Relaxed point defects in Cs4SnSe4 (Pnma)

Each is one defect in a periodic cell, named by the atoms that it adds and removes. Nearby atoms may have rearranged, and its site needn't be the most stable one. Unless it was free, the lattice is the bulk crystal's, which may come from another functional.

One Se vacancy (Cs32Se31Sn8, charge +2), relaxed in r2SCAN:
71
Lattice="0 10.8464 -9.2683 0 10.8464 9.2683 15.6594 0 0" pbc="T T T"
Se 6.379 11.465 -7.858
Cs 11.218 10.263 -7.657
Sn 13.156 13.56 -6.873
Sn 5.797 13.558 -6.768
Cs 3.227 10.246 -6.138
Se 14.388 11.477 -6.104
Se 10.783 13.56 -5.887
Se 10.609 8.025 -4.706
Cs 7.709 10.274 -4.61
Se 4.632 13.561 -4.621
Cs 14.405 8.109 -4.538
Cs 0.844 13.557 -4.184
Se 4.896 8.253 -3.485
Se 1.444 6.024 -3.217
Se 1.305 10.214 -3.157
Se 1.302 16.901 -3.159
Cs 12.221 4.827 -3.087
Cs 12.217 11.392 -3.128
Cs 12.221 15.728 -3.128
Sn 2.549 8.144 -2.425
Sn 10.354 8.085 -2.156
Sn 10.353 19.034 -2.156
Cs 4.747 5.035 -1.866
Cs 4.366 11.419 -1.482
Cs 4.366 15.696 -1.482
Se 9.09 6.025 -1.377
Se 9.182 10.207 -1.432
Se 9.183 16.91 -1.435
Se 12.712 8.103 -1.169
Se 12.711 19.017 -1.167
Se 12.975 2.712 -0.152
Cs 15.343 5.768 -0.142
Cs 6.577 8.222 -0.066
Se 12.935 13.559 -0.092
Cs 6.577 18.892 -0.067
Cs 15.344 21.348 -0.14
Cs 9.214 2.711 0.032
Cs 9.113 13.558 0.006
Se 2.797 8.101 0.116
Cs 0.021 10.9 0.09
Cs 0.024 16.213 0.09
Se 2.799 19.013 0.115
Se 2.895 13.557 1.2
Se 6.386 4.803 1.408
Se 6.504 11.477 1.376
Se 6.504 15.638 1.376
Cs 11.281 10.289 1.513
Cs 11.281 16.829 1.513
Cs 11.219 6.01 1.611
Sn 5.291 13.557 2.133
Sn 13.12 13.559 2.468
Cs 3.227 6.021 3.128
Cs 3.44 10.283 3.057
Cs 3.44 16.832 3.057
Se 14.39 4.795 3.163
Se 14.297 11.477 3.28
Se 14.297 15.641 3.279
Se 10.732 13.559 3.424
Cs 8.117 11.106 4.525
Cs 8.115 16.013 4.526
Se 10.609 8.247 4.562
Cs 1.253 13.558 4.583
Cs 7.712 5.996 4.656
Cs 14.405 8.163 4.731
Se 5.14 13.558 4.69
Se 4.895 8.014 5.783
Se 1.446 10.246 6.054
Cs 12.22 11.445 6.182
Sn 2.549 8.123 6.843
Cs 4.75 11.232 7.4
Se 9.086 10.246 7.891

One Se vacancy (Cs32Se31Sn8, charge +1, atomic moments summing to 0.5 μB), relaxed in r2SCAN:
71
Lattice="0 10.8464 -9.2683 0 10.8464 9.2683 15.6594 0 0" pbc="T T T"
Se 6.366 11.459 -7.859
Cs 11.216 10.304 -7.68
Sn 13.193 13.559 -6.848
Cs 3.308 10.259 -6.123
Se 14.426 11.477 -6.087
Se 10.84 13.559 -5.816
Se 10.57 8.105 -4.732
Cs 7.68 10.661 -4.603
Cs 14.406 8.1 -4.546
Se 4.882 13.557 -4.534
Cs 1.055 13.558 -4.296
Se 4.918 8.231 -3.452
Se 1.444 6.017 -3.214
Se 1.297 10.194 -3.165
Se 1.297 16.923 -3.165
Cs 12.203 4.816 -3.072
Cs 12.267 11.374 -3.112
Cs 12.269 15.745 -3.112
Sn 2.561 8.138 -2.418
Sn 10.342 8.097 -2.181
Sn 10.342 19.021 -2.181
Cs 4.711 4.99 -1.788
Cs 4.397 11.428 -1.534
Cs 4.397 15.687 -1.535
Se 9.113 6.018 -1.411
Se 9.185 10.207 -1.414
Se 9.186 16.91 -1.414
Se 12.714 8.099 -1.194
Se 12.713 19.019 -1.194
Se 12.943 2.712 -0.124
Cs 15.353 5.773 -0.131
Se 12.947 13.558 -0.088
Cs 15.353 21.343 -0.131
Cs 6.579 8.17 -0.04
Cs 9.119 13.559 0.009
Cs 6.579 18.946 -0.04
Se 2.762 8.116 0.129
Cs 0.08 10.922 0.097
Cs 0.082 16.193 0.098
Se 2.762 19 0.13
Cs 9.069 2.713 0.166
Se 2.893 13.558 1.189
Se 6.365 4.812 1.41
Se 6.499 11.479 1.357
Se 6.499 15.637 1.356
Cs 11.288 10.265 1.512
Cs 11.289 16.852 1.512
Cs 11.217 5.968 1.588
Sn 5.29 13.558 2.118
Sn 5.188 2.711 2.19
Sn 13.106 13.559 2.47
Cs 3.308 6.01 3.146
Cs 3.473 10.273 3.077
Cs 3.473 16.843 3.077
Se 14.427 4.795 3.181
Se 14.29 11.48 3.28
Se 14.291 15.637 3.28
Se 10.716 13.559 3.417
Se 10.569 8.167 4.537
Cs 8.068 11.019 4.518
Cs 8.067 16.099 4.518
Cs 1.266 13.558 4.571
Cs 7.681 5.608 4.665
Cs 14.406 8.171 4.722
Se 5.141 13.558 4.674
Se 4.917 8.038 5.817
Se 1.445 10.253 6.055
Cs 12.203 11.455 6.197
Sn 2.561 8.131 6.851
Cs 4.712 11.279 7.48
Se 9.113 10.253 7.857

One Cs vacancy (Cs31Se32Sn8, charge -1), relaxed in r2SCAN:
71
Lattice="0 10.8464 -9.2683 0 10.8464 9.2683 15.6594 0 0" pbc="T T T"
Se 6.485 11.516 -7.894
Cs 11.351 10.256 -7.715
Sn 13.113 13.554 -6.783
Cs 3.452 10.323 -6.225
Se 14.404 11.538 -5.972
Se 10.736 13.472 -5.824
Cs 1.438 13.827 -4.895
Se 10.579 8.137 -4.747
Cs 7.888 10.923 -4.698
Cs 14.388 8.135 -4.557
Se 5.144 13.481 -4.561
Se 4.911 8.115 -3.571
Se 1.338 10.258 -3.344
Se 1.314 6.05 -3.246
Se 1.416 16.954 -3.228
Cs 12.285 11.404 -3.053
Cs 12.13 15.659 -3.103
Cs 12.331 4.859 -2.996
Sn 2.536 8.167 -2.566
Sn 10.374 8.131 -2.19
Sn 10.354 18.943 -2.15
Cs 4.435 11.386 -1.603
Cs 4.402 15.681 -1.636
Cs 4.399 4.908 -1.526
Se 9.177 6.035 -1.436
Se 9.153 10.21 -1.418
Se 9.104 16.873 -1.409
Se 12.727 8.149 -1.175
Se 12.735 18.9 -1.176
Se 12.96 2.679 -0.075
Cs 6.518 8.104 -0.13
Se 12.851 13.557 -0.069
Se 2.781 8.22 -0.038
Cs 0.086 10.907 -0.026
Cs 15.612 16.317 -0.041
Cs 0.173 0.129 0.063
Cs 9.119 2.679 0.086
Cs 9.04 13.51 0.104
Cs 6.55 18.989 0.055
Cs 0.362 5.39 0.209
Se 2.701 18.99 0.159
Se 2.943 2.671 1.075
Se 2.864 13.467 1.15
Se 6.549 4.796 1.341
Se 6.44 11.391 1.438
Se 6.41 15.566 1.367
Cs 11.148 5.957 1.592
Cs 11.207 10.253 1.565
Cs 11.195 16.796 1.562
Sn 5.279 2.781 2.151
Sn 5.213 13.479 2.172
Sn 13.067 13.54 2.485
Cs 3.35 16.798 3.042
Cs 3.459 9.874 3.091
Se 14.207 4.853 3.242
Se 14.271 11.441 3.218
Se 14.293 15.618 3.237
Se 10.709 13.54 3.506
Cs 1.282 13.497 4.51
Se 10.538 8.146 4.565
Cs 7.766 16.292 4.61
Cs 7.388 5.702 4.653
Cs 7.792 10.858 4.704
Se 5.06 13.562 4.724
Cs 14.45 8.12 4.754
Se 5.014 8.227 6.02
Se 1.398 10.252 6.063
Cs 12.264 11.367 6.226
Sn 2.595 8.166 6.864
Cs 4.486 11.461 7.686
Se 9.191 10.188 7.929

One Sn vacancy (Cs32Se32Sn7, charge -4), relaxed in r2SCAN:
71
Lattice="0 10.8464 -9.2683 0 10.8464 9.2683 15.6594 0 0" pbc="T T T"
Se 6.962 10.799 -7.84
Cs 10.671 10.367 -7.628
Sn 12.888 13.559 -6.884
Cs 3.944 11.056 -6.207
Se 14.086 11.458 -6.168
Se 10.615 13.559 -5.689
Cs 1.181 13.557 -5.01
Se 10.738 8.163 -4.791
Cs 14.454 8.192 -4.677
Cs 7.561 5.907 -4.567
Cs 7.735 11.238 -4.56
Cs 7.735 15.881 -4.559
Se 5.109 13.559 -3.912
Se 4.884 8.198 -3.49
Se 1.341 6.089 -3.315
Se 1.346 10.274 -3.345
Se 1.347 16.842 -3.345
Cs 12.238 4.895 -3.078
Cs 12.347 11.475 -3.115
Cs 12.347 15.641 -3.115
Sn 2.522 8.178 -2.529
Sn 10.522 8.219 -2.241
Sn 10.522 18.898 -2.239
Se 9.232 6.203 -1.52
Se 9.376 10.35 -1.48
Se 9.376 16.766 -1.479
Cs 4.3 11.407 -1.384
Cs 4.3 15.709 -1.383
Cs 4.463 4.904 -1.151
Se 12.884 8.199 -1.218
Se 12.884 18.918 -1.218
Cs 6.622 8.37 -0.23
Cs 6.613 18.74 -0.223
Se 12.556 2.712 -0.142
Cs 15.574 10.669 -0.091
Se 13.015 13.558 -0.128
Cs 15.575 16.446 -0.092
Cs 0.056 0.186 -0.033
Cs 0.056 5.238 -0.033
Se 2.661 8.125 0.027
Se 2.662 18.99 0.028
Cs 9.013 13.557 0.081
Cs 8.634 2.714 0.199
Se 2.383 2.712 0.777
Se 6.96 5.471 1.431
Se 2.901 13.559 1.441
Se 6.478 11.495 1.544
Se 6.477 15.62 1.544
Cs 10.67 5.905 1.641
Cs 11.293 10.252 1.556
Cs 11.295 16.865 1.556
Sn 5.28 13.558 2.396
Sn 13.211 13.558 2.429
Cs 3.387 10.066 3.01
Cs 3.386 17.049 3.012
Se 14.087 4.813 3.101
Cs 3.943 5.216 3.061
Se 14.413 11.478 3.218
Se 14.413 15.638 3.218
Se 10.843 13.558 3.385
Se 10.738 8.106 4.479
Cs 14.454 8.079 4.592
Cs 7.56 10.363 4.702
Cs 1.39 13.557 4.753
Se 5.19 13.558 4.943
Se 4.884 8.07 5.778
Se 1.342 10.181 5.952
Cs 12.238 11.376 6.19
Sn 2.523 8.092 6.74
Se 9.243 10.078 7.744
Cs 4.463 11.366 8.117

One interstitial Se atom (Cs32Se33Sn8, charge -2), loosely relaxed in r2SCAN:
73
Lattice="0 10.8464 -9.2683 0 10.8464 9.2683 15.6594 0 0" pbc="T T T"
Se 6.359 11.433 -7.923
Cs 11.355 10.25 -7.672
Sn 13.12 13.579 -6.775
Cs 3.321 10.285 -6.216
Se 14.376 11.522 -5.998
Se 10.756 13.511 -5.783
Se 10.585 8.13 -4.794
Cs 7.957 10.986 -4.797
Cs 14.369 8.135 -4.665
Cs 1.263 13.592 -4.711
Se 4.994 13.492 -4.586
Se 4.82 8.125 -3.529
Se 1.353 16.895 -3.277
Se 1.264 6.036 -3.233
Se 1.272 10.221 -3.228
Cs 12.147 15.695 -3.052
Cs 12.374 4.859 -3.03
Cs 12.332 11.421 -3.04
Sn 2.483 8.125 -2.486
Sn 10.372 8.134 -2.243
Sn 10.685 18.971 -2.042
Cs 4.464 4.919 -1.595
Se 9.215 5.986 -1.574
Se 9.193 10.271 -1.575
Cs 4.455 11.33 -1.575
Cs 4.395 15.663 -1.611
Se 12.76 8.15 -1.283
Se 9.3 16.892 -1.245
Se 13.092 18.963 -0.71
Cs 6.627 8.121 -0.16
Se 12.948 2.699 -0.064
Se 12.944 13.547 -0.067
Cs 6.662 18.966 -0.13
Cs 15.605 10.802 0.039
Cs 15.587 16.349 -0.023
Cs 15.575 21.574 -0.013
Cs 9.093 2.688 0.129
Cs 0.058 5.326 0.064
Se 2.705 8.116 0.07
Cs 9.078 13.558 0.127
Se 2.759 18.968 0.075
Se 2.809 2.73 1.12
Se 2.81 13.521 1.122
Se 6.437 4.737 1.405
Se 6.431 11.507 1.415
Se 6.365 15.662 1.352
Cs 11.244 5.962 1.475
Cs 11.205 10.316 1.486
Cs 11.342 16.848 1.596
Sn 5.185 2.687 2.118
Sn 5.183 13.563 2.123
Se 8.74 8.117 2.411
Sn 13.123 13.527 2.488
Cs 3.436 10.235 3.042
Cs 3.478 6.025 3.054
Cs 3.326 16.814 3.052
Se 14.289 4.83 3.291
Se 14.284 11.427 3.29
Se 14.377 15.588 3.256
Se 10.761 13.604 3.485
Se 10.361 8.123 4.536
Cs 1.258 13.511 4.548
Cs 7.986 16.081 4.474
Cs 7.813 5.626 4.679
Cs 7.771 10.578 4.701
Se 4.989 13.606 4.686
Cs 14.247 8.131 4.933
Se 4.908 8.13 5.816
Se 1.344 10.206 6.003
Cs 12.119 11.414 6.205
Sn 2.544 8.127 6.796
Cs 4.384 11.436 7.658
Se 9.299 10.195 8.038

One interstitial Se atom (Cs32Se33Sn8, charge -1, atomic moments summing to 0.6 μB), loosely relaxed in r2SCAN:
73
Lattice="0 10.8464 -9.2683 0 10.8464 9.2683 15.6594 0 0" pbc="T T T"
Se 6.393 11.444 -7.93
Cs 11.312 10.265 -7.682
Sn 13.109 13.554 -6.785
Cs 3.355 10.272 -6.195
Se 14.35 11.483 -6.026
Se 10.744 13.508 -5.79
Se 10.595 8.132 -4.795
Cs 7.927 10.953 -4.761
Cs 1.263 13.566 -4.721
Cs 14.387 8.129 -4.606
Se 5.014 13.502 -4.593
Cs 7.789 16.297 -4.6
Se 4.859 8.125 -3.479
Se 1.348 16.893 -3.268
Se 1.292 6.031 -3.224
Se 1.297 10.216 -3.224
Cs 12.18 15.692 -3.061
Cs 12.362 4.863 -3.036
Cs 12.332 11.412 -3.048
Sn 2.506 8.122 -2.469
Sn 10.385 8.134 -2.242
Sn 10.476 18.973 -2.016
Cs 4.466 4.911 -1.601
Cs 4.45 11.341 -1.586
Cs 4.388 15.656 -1.613
Se 9.21 6.006 -1.541
Se 9.196 10.254 -1.543
Se 12.762 8.145 -1.261
Se 9.209 16.891 -1.287
Se 12.893 18.972 -1.008
Se 12.925 2.68 -0.074
Se 12.918 13.569 -0.074
Cs 6.545 18.969 -0.092
Cs 6.678 8.124 -0.042
Cs 15.638 10.824 0.034
Cs 15.622 16.292 -0.027
Cs 15.604 21.619 -0.026
Cs 9.085 2.724 0.122
Cs 0.079 5.314 0.058
Se 2.721 8.12 0.086
Cs 9.08 13.533 0.124
Se 2.716 18.968 0.085
Se 2.824 2.709 1.125
Se 2.823 13.542 1.125
Se 6.396 15.656 1.345
Se 6.437 4.747 1.398
Se 6.435 11.503 1.408
Cs 11.276 5.943 1.454
Cs 11.239 10.328 1.468
Cs 11.311 16.84 1.586
Sn 5.199 2.686 2.116
Sn 5.196 13.568 2.118
Sn 13.109 13.549 2.482
Se 8.812 8.114 2.66
Cs 3.434 10.246 3.048
Cs 3.463 6.014 3.062
Cs 3.358 16.825 3.076
Se 14.353 15.621 3.237
Se 14.284 4.799 3.277
Se 14.276 11.454 3.277
Se 10.748 13.605 3.483
Cs 1.26 13.53 4.538
Cs 7.951 16.117 4.51
Se 10.592 8.126 4.608
Cs 7.74 10.746 4.688
Se 5.014 13.594 4.678
Cs 14.371 8.128 4.756
Se 4.914 8.13 5.828
Se 1.346 10.207 6.006
Cs 12.164 11.415 6.202
Sn 2.547 8.126 6.799
Cs 4.38 11.446 7.655
Se 9.207 10.204 7.988

One interstitial Cs atom (Cs33Se32Sn8, charge +1), relaxed in r2SCAN:
73
Lattice="0 10.8464 -9.2683 0 10.8464 9.2683 15.6594 0 0" pbc="T T T"
Se 6.457 11.579 -7.939
Cs 11.186 10.294 -7.805
Sn 13.142 13.539 -6.858
Cs 3.359 10.289 -6.247
Se 14.295 11.443 -6.057
Se 10.779 13.512 -5.866
Se 10.56 8.134 -4.782
Cs 7.663 5.704 -4.708
Cs 7.663 10.563 -4.709
Cs 1.201 13.525 -4.692
Cs 14.392 8.135 -4.599
Se 4.944 13.375 -4.535
Cs 8.063 15.151 -4.482
Se 4.918 8.134 -3.551
Se 1.363 6.046 -3.267
Se 1.363 10.224 -3.267
Se 1.194 16.878 -3.217
Cs 12.226 4.854 -3.123
Cs 12.227 11.414 -3.123
Cs 12.323 15.73 -3.08
Sn 2.553 8.135 -2.517
Sn 10.325 18.98 -2.263
Sn 10.367 8.134 -2.229
Cs 4.339 15.706 -1.617
Se 9.073 16.895 -1.557
Cs 4.425 4.884 -1.483
Se 9.151 6.044 -1.463
Se 9.153 10.225 -1.462
Cs 4.426 11.385 -1.484
Se 12.726 8.134 -1.225
Se 12.66 18.978 -1.217
Cs 6.515 8.133 -0.315
Cs 6.493 18.979 -0.169
Se 12.895 2.716 -0.136
Cs 15.605 5.459 -0.068
Cs 15.612 10.82 -0.066
Se 12.895 13.554 -0.135
Cs 0.045 0.104 0.034
Se 2.783 8.135 0.036
Cs 0.037 16.174 0.031
Cs 9.063 2.782 0.096
Cs 9.064 13.484 0.096
Se 2.658 18.98 0.11
Se 2.872 2.773 1.157
Se 2.87 13.494 1.158
Se 6.457 15.536 1.33
Cs 11.276 5.973 1.497
Cs 11.28 10.294 1.496
Cs 11.182 16.82 1.463
Se 6.433 4.937 1.658
Se 6.433 11.33 1.659
Sn 5.211 2.753 2.194
Sn 5.21 13.515 2.192
Sn 13.141 13.576 2.411
Cs 3.358 16.824 3.02
Cs 3.159 5.982 3.058
Cs 3.16 10.287 3.06
Se 14.324 4.786 3.188
Se 14.325 11.484 3.188
Se 14.295 15.672 3.211
Se 10.777 13.602 3.403
Cs 7.236 8.131 3.643
Se 10.644 8.135 4.457
Cs 1.201 13.591 4.577
Cs 14.338 8.135 4.666
Se 4.945 13.738 4.732
Cs 8.063 11.958 4.786
Se 4.689 8.135 5.825
Se 1.194 10.238 6.054
Cs 12.322 11.384 6.19
Sn 2.343 8.135 6.848
Se 9.072 10.217 7.713
Cs 4.341 11.408 7.653

One interstitial Sn atom (Cs32Se32Sn9, charge +4), relaxed in r2SCAN:
73
Lattice="0 10.8464 -9.2683 0 10.8464 9.2683 15.6594 0 0" pbc="T T T"
Se 6.686 11.597 -7.906
Cs 11.335 10.244 -7.804
Se 2.65 12.89 -7.235
Sn 5.314 13.345 -6.737
Sn 1.43 10.743 -6.363
Se 14.596 11.448 -6.125
Se 11.197 13.457 -5.896
Cs 4.907 9.726 -5.637
Se 10.541 8.146 -4.77
Cs 8.561 11.303 -4.736
Cs 14.3 8.042 -4.637
Se 5.457 13.323 -4.249
Cs 1.238 13.672 -3.901
Se 1.719 10.163 -3.801
Se 1.237 5.949 -3.342
Cs 12.126 4.885 -3.201
Cs 12.215 15.767 -3.164
Se 5.067 7.557 -3.105
Se 1.361 16.994 -3.112
Cs 12.323 11.41 -2.931
Sn 2.635 7.854 -2.589
Sn 10.324 19.027 -2.264
Sn 10.312 8.179 -2.217
Cs 4.256 4.423 -1.757
Cs 4.606 15.616 -1.595
Se 9.128 16.919 -1.563
Se 9.047 10.223 -1.459
Cs 4.66 11.152 -1.514
Se 9.205 6.065 -1.359
Se 12.704 18.989 -1.293
Se 12.691 8.242 -1.238
Cs 15.189 5.941 -0.287
Se 13.084 2.825 -0.21
Se 2.383 8.441 -0.159
Se 12.884 13.706 -0.158
Cs 0.013 11.248 -0.08
Cs 9.051 13.629 -0.044
Cs 9.161 2.86 0.076
Cs 6.648 8.015 0.113
Cs 15.301 16.598 0.059
Cs 6.871 18.954 0.159
Se 2.975 13.494 0.951
Se 6.592 11.482 1.372
Se 6.445 15.695 1.42
Se 1.961 19.73 1.363
Se 5.748 4.711 1.486
Cs 11.354 6.123 1.543
Cs 11.067 10.373 1.5
Cs 11.093 16.837 1.51
Sn 5.301 13.537 2.08
Sn 13.438 2.877 2.266
Sn 13.036 13.604 2.404
Cs 2.562 5.821 2.588
Cs 3.535 10.325 2.863
Cs 3.279 16.681 2.993
Se 14.219 11.477 3.125
Se 14.703 4.817 3.196
Se 14.252 15.656 3.225
Se 10.66 13.619 3.362
Cs 1.213 13.541 4.285
Cs 7.579 5.79 4.52
Se 10.506 8.222 4.457
Cs 14.25 8.221 4.594
Cs 7.911 11.144 4.635
Se 4.956 13.438 4.612
Cs 7.852 16.143 4.661
Se 1.397 10.281 5.868
Cs 12.058 11.513 6
Se 5.057 8.221 6.165
Sn 2.619 8.218 6.272
Se 9.176 10.262 7.889
Cs 4.231 11.317 8.059
Cs 15.087 10.706 8.751

One interstitial Sn atom (Cs32Se32Sn9, charge +2), loosely relaxed in r2SCAN:
73
Lattice="0 10.8464 -9.2683 0 10.8464 9.2683 15.6594 0 0" pbc="T T T"
Se 6.388 11.47 -7.837
Cs 11.149 10.196 -7.745
Sn 5.324 13.557 -6.925
Sn 12.827 13.559 -6.762
Cs 3.355 10.186 -6.259
Se 14.57 11.693 -6.31
Se 10.668 13.561 -5.581
Se 10.605 8.141 -4.737
Cs 14.4 8.112 -4.59
Cs 7.682 10.636 -4.592
Se 5.189 13.557 -4.407
Cs 1.483 13.559 -4.296
Se 4.955 8.148 -3.521
Se 1.368 6.081 -3.253
Se 1.314 10.224 -3.263
Se 1.308 16.898 -3.268
Cs 12.198 4.852 -3.133
Cs 12.338 11.362 -2.968
Cs 12.343 15.757 -2.969
Sn 2.601 8.171 -2.532
Sn 10.333 8.136 -2.194
Sn 10.335 18.983 -2.195
Cs 4.382 4.86 -1.588
Cs 4.487 11.388 -1.532
Cs 4.484 15.724 -1.532
Se 9.16 6.034 -1.413
Se 9.175 10.231 -1.408
Se 9.179 16.886 -1.409
Se 12.693 8.154 -1.185
Se 12.696 18.965 -1.186
Cs 15.463 6.325 -0.153
Cs 15.465 20.797 -0.153
Cs 6.576 8.138 -0.089
Se 12.948 13.561 -0.083
Cs 6.578 18.977 -0.091
Se 12.696 2.711 -0.017
Se 2.826 8.252 0.023
Cs 9.085 13.56 0.036
Cs 0.214 16.005 0.05
Se 2.825 18.863 0.021
Cs 8.942 2.712 0.063
Cs 0.22 11.121 0.05
Se 2.928 13.559 1.138
Sn 0.058 2.712 1.192
Se 2.833 2.711 1.373
Se 6.387 4.799 1.433
Se 6.508 11.472 1.385
Se 6.505 15.644 1.386
Cs 11.146 6.077 1.523
Cs 11.217 10.326 1.566
Cs 11.217 16.795 1.568
Sn 5.304 13.557 2.144
Sn 13.12 13.562 2.479
Se 14.57 4.579 2.96
Cs 3.355 6.082 3.009
Cs 3.452 10.31 3.064
Cs 3.446 16.805 3.065
Se 14.321 11.466 3.232
Se 14.324 15.655 3.233
Se 10.738 13.56 3.433
Se 10.607 8.132 4.53
Cs 7.833 10.901 4.611
Cs 1.264 13.558 4.58
Cs 7.828 16.217 4.612
Cs 7.686 5.629 4.677
Cs 14.405 8.158 4.678
Se 5.061 13.559 4.696
Se 4.958 8.116 5.745
Se 1.371 10.187 6.015
Cs 12.196 11.422 6.136
Sn 2.604 8.097 6.734
Cs 4.387 11.407 7.679
Se 9.162 10.237 7.855

One interstitial Sn atom (Cs32Se32Sn9, charge +3, atomic moments summing to 0.6 μB), relaxed in r2SCAN:
73
Lattice="0 10.8464 -9.2683 0 10.8464 9.2683 15.6594 0 0" pbc="T T T"
Se 6.72 11.595 -7.911
Cs 11.315 10.263 -7.788
Sn 1.556 10.59 -6.823
Sn 5.302 13.373 -6.839
Se 14.689 11.389 -6.325
Se 11.266 13.433 -5.845
Cs 4.896 9.766 -5.642
Se 10.562 8.182 -4.758
Cs 8.53 11.387 -4.72
Cs 14.319 8.048 -4.616
Se 5.303 13.331 -4.321
Cs 1.358 13.583 -4.119
Se 1.728 10.001 -3.982
Se 1.247 5.922 -3.312
Cs 12.139 4.883 -3.17
Cs 12.277 15.776 -3.157
Se 5.067 7.544 -3.145
Se 1.242 16.972 -2.952
Cs 12.408 11.396 -2.946
Sn 2.624 7.889 -2.618
Sn 10.342 8.188 -2.208
Sn 10.314 19.04 -2.229
Cs 4.213 4.47 -1.648
Se 9.1 10.247 -1.453
Cs 4.561 11.185 -1.482
Cs 4.416 15.592 -1.545
Se 9.16 16.913 -1.516
Se 9.221 6.081 -1.365
Se 12.691 19.026 -1.263
Se 12.719 8.221 -1.219
Se 13.015 2.933 -0.212
Cs 15.285 5.947 -0.206
Se 2.459 8.429 -0.15
Se 12.845 13.672 -0.132
Cs 0.088 11.252 0
Cs 9.019 13.631 -0.017
Cs 9.156 2.9 0.123
Cs 6.63 8.035 0.054
Cs 15.215 16.61 0.074
Cs 6.739 18.95 0.077
Se 2.243 19.547 0.461
Se 2.924 13.442 1.083
Se 6.563 11.465 1.4
Se 6.389 15.671 1.428
Se 5.845 4.781 1.509
Cs 11.099 10.342 1.506
Cs 11.078 16.849 1.55
Cs 11.38 6.088 1.579
Se 2.735 2.06 1.749
Sn 5.269 13.515 2.133
Sn 13.493 2.835 2.255
Sn 13.014 13.592 2.422
Cs 2.725 5.968 2.93
Cs 3.204 16.726 2.94
Cs 3.604 10.204 3.103
Se 14.186 11.468 3.149
Se 14.733 4.791 3.207
Se 14.24 15.631 3.259
Se 10.63 13.623 3.372
Cs 1.202 13.495 4.401
Se 10.507 8.229 4.489
Cs 14.322 8.189 4.634
Cs 7.988 11.191 4.627
Cs 7.418 5.935 4.658
Se 5.001 13.459 4.677
Cs 7.794 16.214 4.675
Se 1.359 10.253 5.876
Cs 12.022 11.5 6
Se 4.817 8.116 6.239
Sn 2.397 8.257 6.958
Cs 4.452 11.376 7.8
Se 9.146 10.277 7.891
Cs 15.014 10.861 8.592

One interstitial Sn atom (Cs32Se32Sn9, charge +1, atomic moments summing to 0.6 μB), relaxed in r2SCAN:
73
Lattice="0 10.8464 -9.2683 0 10.8464 9.2683 15.6594 0 0" pbc="T T T"
Se 6.377 11.458 -7.864
Cs 11.232 10.244 -7.748
Sn 12.708 13.56 -6.453
Se 14.662 11.608 -6.368
Cs 3.308 10.253 -6.245
Se 10.25 13.558 -5.521
Se 10.621 8.155 -4.745
Cs 14.434 8.174 -4.613
Cs 7.776 10.847 -4.626
Cs 7.776 16.27 -4.626
Se 5.113 13.558 -4.482
Cs 1.425 13.558 -4.418
Se 4.967 8.163 -3.51
Se 1.381 6.106 -3.287
Se 1.347 10.246 -3.221
Se 1.347 16.871 -3.221
Cs 12.231 4.848 -3.103
Cs 12.279 11.394 -3.022
Cs 12.281 15.725 -3.023
Sn 2.618 8.18 -2.516
Sn 10.352 8.14 -2.201
Sn 10.352 18.978 -2.201
Cs 4.335 4.843 -1.558
Cs 4.523 11.402 -1.568
Cs 4.522 15.714 -1.567
Se 9.2 6.033 -1.411
Se 9.173 10.217 -1.398
Se 9.174 16.9 -1.399
Se 12.72 8.183 -1.204
Se 12.721 18.936 -1.205
Cs 15.496 6.312 -0.174
Cs 15.498 20.806 -0.174
Cs 6.584 8.118 -0.088
Se 12.949 13.56 -0.084
Cs 6.585 18.998 -0.089
Se 2.845 8.235 0.042
Cs 9.102 13.559 0.043
Se 2.845 18.881 0.042
Cs 0.225 11.11 0.068
Cs 0.225 16.008 0.068
Cs 8.954 2.712 0.153
Se 12.664 2.713 0.151
Sn 15.432 2.712 1.123
Se 2.942 13.558 1.148
Se 2.813 2.711 1.289
Se 6.376 4.811 1.404
Se 6.517 11.474 1.387
Se 6.517 15.644 1.387
Cs 11.232 6.028 1.52
Cs 11.234 10.306 1.564
Cs 11.235 16.812 1.564
Sn 5.244 2.711 2.241
Sn 5.314 13.559 2.153
Sn 13.122 13.559 2.479
Se 14.665 4.665 2.899
Cs 3.306 6.016 3.023
Cs 3.49 10.279 3.061
Cs 3.488 16.837 3.061
Se 14.325 11.468 3.243
Se 14.326 15.65 3.244
Se 10.743 13.559 3.437
Se 10.622 8.117 4.523
Cs 7.818 10.849 4.626
Cs 1.281 13.558 4.578
Cs 7.814 16.272 4.627
Cs 14.435 8.098 4.654
Se 5.074 13.558 4.704
Se 4.966 8.105 5.758
Se 1.382 10.164 5.981
Cs 12.232 11.424 6.166
Sn 2.618 8.09 6.753
Cs 4.337 11.427 7.71
Se 9.2 10.238 7.856
